Relaxed structures from a DFT study of the reaction P2(g) → P2* (adsorption of a growth species) on clean Si(001)-2×1, with its top layer of Ge

They can include metastable forms and reference structures, such as a clean host or a free molecule. Learned potentials proposed many of the starting structures, and made any amorphous part.

A slab (Ge16H32P2Si96), relaxed in r2SCAN+rVV10 with the first 64 atoms held:
146
Lattice="15.3748 0 0 0 15.3748 0 0 0 25" pbc="T T F"
H 1.922 0.789 6
H 5.766 0.789 6
H 9.609 0.789 6
H 13.453 0.789 6
H 1.922 3.055 6
H 5.766 3.055 6
H 9.609 3.055 6
H 13.453 3.055 6
H 1.922 4.633 6
H 5.766 4.633 6
H 9.609 4.633 6
H 13.453 4.633 6
H 1.922 6.899 6
H 5.766 6.899 6
H 9.609 6.899 6
H 13.453 6.899 6
H 1.922 8.476 6
H 5.766 8.476 6
H 9.609 8.476 6
H 13.453 8.476 6
H 1.922 10.742 6
H 5.766 10.742 6
H 9.609 10.742 6
H 13.453 10.742 6
H 1.922 12.32 6
H 5.766 12.32 6
H 9.609 12.32 6
H 13.453 12.32 6
H 1.922 14.586 6
H 5.766 14.586 6
H 9.609 14.586 6
H 13.453 14.586 6
Si 1.922 1.922 6.968
Si 5.766 1.922 6.968
Si 9.609 1.922 6.968
Si 13.453 1.922 6.968
Si 1.922 5.766 6.968
Si 5.766 5.766 6.968
Si 9.609 5.766 6.968
Si 13.453 5.766 6.968
Si 1.922 9.609 6.968
Si 5.766 9.609 6.968
Si 9.609 9.609 6.968
Si 13.453 9.609 6.968
Si 1.922 13.453 6.968
Si 5.766 13.453 6.968
Si 9.609 13.453 6.968
Si 13.453 13.453 6.968
Si 0 1.922 8.327
Si 3.844 1.922 8.327
Si 7.687 1.922 8.327
Si 11.531 1.922 8.327
Si 0 5.766 8.327
Si 3.844 5.766 8.327
Si 7.687 5.766 8.327
Si 11.531 5.766 8.327
Si 0 9.609 8.327
Si 3.844 9.609 8.327
Si 7.687 9.609 8.327
Si 11.531 9.609 8.327
Si 0 13.453 8.327
Si 3.844 13.453 8.327
Si 7.687 13.453 8.327
Si 11.531 13.453 8.327
Si 3.898 0 9.685
Si 7.68 0 9.681
Si 11.58 0 9.685
Si 15.358 0 9.691
Si 3.856 3.843 9.68
Si 7.659 3.839 9.675
Si 11.545 3.844 9.687
Si 15.312 3.847 9.692
Si 3.896 7.687 9.679
Si 7.685 7.687 9.679
Si 11.575 7.687 9.689
Si 15.342 7.687 9.684
Si 3.856 11.532 9.681
Si 7.659 11.536 9.675
Si 11.546 11.531 9.687
Si 15.313 11.528 9.692
Si 1.935 7.688 10.943
Si 1.949 0 10.968
Si 9.632 0 10.967
Si 1.893 3.84 10.963
Si 9.597 3.851 10.976
Si 9.631 7.687 10.976
Si 1.893 11.535 10.964
Si 9.598 11.522 10.975
Si 5.795 0 11.113
Si 13.472 0 11.128
Si 5.756 3.82 11.082
Si 13.419 3.856 11.142
Si 5.795 7.688 11.099
Si 13.465 7.687 11.137
Si 13.42 11.519 11.142
Si 5.756 11.555 11.082
Si 1.92 1.925 12.309
Si 9.611 1.92 12.3
Si 1.91 5.78 12.288
Si 9.595 5.768 12.311
Si 1.91 9.595 12.288
Si 9.594 9.606 12.311
Si 1.921 13.45 12.311
Si 9.611 13.453 12.299
Si 5.831 9.64 12.45
Si 5.784 1.92 12.505
Si 13.432 1.924 12.526
Si 5.831 5.736 12.45
Si 5.785 13.456 12.506
Si 13.433 13.45 12.527
Si 13.409 5.782 12.559
Si 13.409 9.593 12.557
Si 3.834 5.773 13.675
Si 3.833 9.607 13.674
Si 3.79 1.783 13.783
Si 11.44 1.801 13.812
Si 0.063 2.042 13.793
Si 7.766 2.054 13.797
Si 0.07 5.635 13.807
Si 7.773 5.655 13.767
Si 11.4 5.933 13.85
Si 11.399 9.445 13.849
Si 0.07 9.733 13.805
Si 7.772 9.719 13.767
Si 0.063 13.327 13.795
Si 7.767 13.319 13.796
Si 3.791 13.598 13.785
Si 11.439 13.576 13.811
Ge 8.619 0 14.603
Ge 2.911 3.805 14.622
Ge 10.557 3.856 14.602
Ge 10.556 11.521 14.603
Ge 2.912 11.575 14.622
Ge 0.936 15.372 14.607
Ge 0.897 7.685 14.673
Ge 8.203 7.688 14.937
Ge 3.447 7.69 15.037
Ge 3.325 0.003 15.4
Ge 10.996 0.001 15.419
Ge 0.525 3.834 15.413
Ge 8.175 3.863 15.388
Ge 0.525 11.534 15.414
Ge 8.174 11.511 15.389
Ge 10.8 7.689 15.489
P 6.807 7.671 16.907
P 4.806 7.678 17.057

A slab (Ge16H32P2Si96), relaxed in r2SCAN+rVV10 with the first 64 atoms held:
146
Lattice="15.3748 0 0 0 15.3748 0 0 0 25" pbc="T T F"
H 1.922 0.789 6
H 5.766 0.789 6
H 9.609 0.789 6
H 13.453 0.789 6
H 1.922 3.055 6
H 5.766 3.055 6
H 9.609 3.055 6
H 13.453 3.055 6
H 1.922 4.633 6
H 5.766 4.633 6
H 9.609 4.633 6
H 13.453 4.633 6
H 1.922 6.899 6
H 5.766 6.899 6
H 9.609 6.899 6
H 13.453 6.899 6
H 1.922 8.476 6
H 5.766 8.476 6
H 9.609 8.476 6
H 13.453 8.476 6
H 1.922 10.742 6
H 5.766 10.742 6
H 9.609 10.742 6
H 13.453 10.742 6
H 1.922 12.32 6
H 5.766 12.32 6
H 9.609 12.32 6
H 13.453 12.32 6
H 1.922 14.586 6
H 5.766 14.586 6
H 9.609 14.586 6
H 13.453 14.586 6
Si 1.922 1.922 6.968
Si 5.766 1.922 6.968
Si 9.609 1.922 6.968
Si 13.453 1.922 6.968
Si 1.922 5.766 6.968
Si 5.766 5.766 6.968
Si 9.609 5.766 6.968
Si 13.453 5.766 6.968
Si 1.922 9.609 6.968
Si 5.766 9.609 6.968
Si 9.609 9.609 6.968
Si 13.453 9.609 6.968
Si 1.922 13.453 6.968
Si 5.766 13.453 6.968
Si 9.609 13.453 6.968
Si 13.453 13.453 6.968
Si 0 1.922 8.327
Si 3.844 1.922 8.327
Si 7.687 1.922 8.327
Si 11.531 1.922 8.327
Si 0 5.766 8.327
Si 3.844 5.766 8.327
Si 7.687 5.766 8.327
Si 11.531 5.766 8.327
Si 0 9.609 8.327
Si 3.844 9.609 8.327
Si 7.687 9.609 8.327
Si 11.531 9.609 8.327
Si 0 13.453 8.327
Si 3.844 13.453 8.327
Si 7.687 13.453 8.327
Si 11.531 13.453 8.327
Si 7.675 -0.001 9.681
Si 11.594 0.003 9.692
Si 15.361 0 9.686
Si 3.846 3.844 9.679
Si 7.636 3.844 9.679
Si 11.564 3.844 9.684
Si 15.331 3.844 9.689
Si 3.873 7.692 9.675
Si 7.675 7.688 9.681
Si 11.594 7.684 9.692
Si 15.361 7.687 9.686
Si 3.851 11.531 9.681
Si 7.633 11.531 9.685
Si 11.548 11.531 9.691
Si 15.326 11.531 9.685
Si 3.873 15.37 9.675
Si 9.597 3.844 10.943
Si 1.933 0.009 10.975
Si 1.9 3.844 10.977
Si 1.934 7.679 10.976
Si 9.638 7.69 10.964
Si 1.899 11.531 10.967
Si 9.582 11.531 10.967
Si 9.638 15.371 10.964
Si 13.487 0.013 11.142
Si 5.737 3.843 11.099
Si 13.441 3.844 11.137
Si 5.775 7.711 11.082
Si 13.487 7.675 11.142
Si 5.736 11.531 11.113
Si 13.434 11.531 11.128
Si 5.776 15.351 11.082
Si 1.937 1.924 12.311
Si 9.62 1.937 12.288
Si 1.936 5.763 12.31
Si 9.621 5.751 12.289
Si 1.92 9.61 12.301
Si 9.611 9.607 12.309
Si 1.921 13.453 12.299
Si 9.61 13.455 12.311
Si 5.701 1.891 12.45
Si 5.7 5.795 12.45
Si 5.747 9.611 12.505
Si 13.474 9.607 12.526
Si 5.747 13.45 12.506
Si 13.473 13.456 12.527
Si 13.498 1.938 12.557
Si 13.497 5.75 12.558
Si 7.698 1.924 13.675
Si 7.697 5.757 13.676
Si 3.76 1.811 13.767
Si 11.462 1.798 13.806
Si 0.132 2.088 13.85
Si 0.132 5.6 13.849
Si 3.758 5.876 13.767
Si 11.462 5.896 13.807
Si 3.765 9.475 13.797
Si 11.468 9.49 13.792
Si 0.091 9.732 13.813
Si 7.741 9.748 13.783
Si 0.092 13.331 13.811
Si 7.74 13.308 13.785
Si 3.764 13.586 13.796
Si 11.469 13.579 13.794
Ge 0.976 0.011 14.602
Ge 0.973 7.677 14.605
Ge 8.621 7.726 14.62
Ge 2.913 11.53 14.604
Ge 10.596 11.534 14.606
Ge 8.621 15.33 14.621
Ge 10.636 3.846 14.676
Ge 3.329 3.843 14.936
Ge 8.084 3.841 15.038
Ge 3.357 0.02 15.389
Ge 3.357 7.666 15.39
Ge 11.006 7.698 15.411
Ge 0.535 11.532 15.418
Ge 8.207 11.528 15.4
Ge 11.006 15.371 15.411
Ge 0.733 3.844 15.489
P 4.725 3.854 16.905
P 6.726 3.854 17.058
